Relaxed point defects in FeMg5O6 (C2/m)

Each is one defect in a periodic cell, named by the atoms that it adds and removes. Nearby atoms may have rearranged, and its site needn't be the most stable one. Unless it was free, the lattice is the bulk crystal's, which may come from another functional.

One interstitial H atom (Fe2HMg10O12, net moment 1 μB), relaxed in r2SCAN+U with the lattice free:
25
Lattice="2.5755 4.5068 -0.0557 -10.3776 -8.9697 0.1153 1.7344 -0.1308 9.8342" pbc="T T T"
H -1.779 -0.957 0.657
O -4.261 -2.976 1.326
O -6.977 -4.534 1.368
O 0.944 2.806 1.354
Mg -3.462 -1.534 2.54
Mg -0.804 -0.006 2.527
Mg -8.566 -7.601 2.624
O -5.087 -4.548 3.725
O 0.011 1.495 3.683
O -7.747 -6.037 3.818
Fe -6.893 -4.54 5.021
Mg -4.277 -3.054 5.004
Mg -1.706 -1.563 4.964
O 1.759 1.424 6.112
O -5.989 -6.105 6.249
O -0.898 -0.072 6.203
Mg -5.165 -4.564 7.435
Mg -2.573 -3.091 7.427
Mg 2.604 2.951 7.37
O -4.366 -2.953 8.59
O -1.72 -1.644 8.62
O 0.968 -0.089 8.55
Fe -3.592 -4.46 9.833
Mg 1.694 1.326 9.799
Mg -5.931 -6.123 9.878
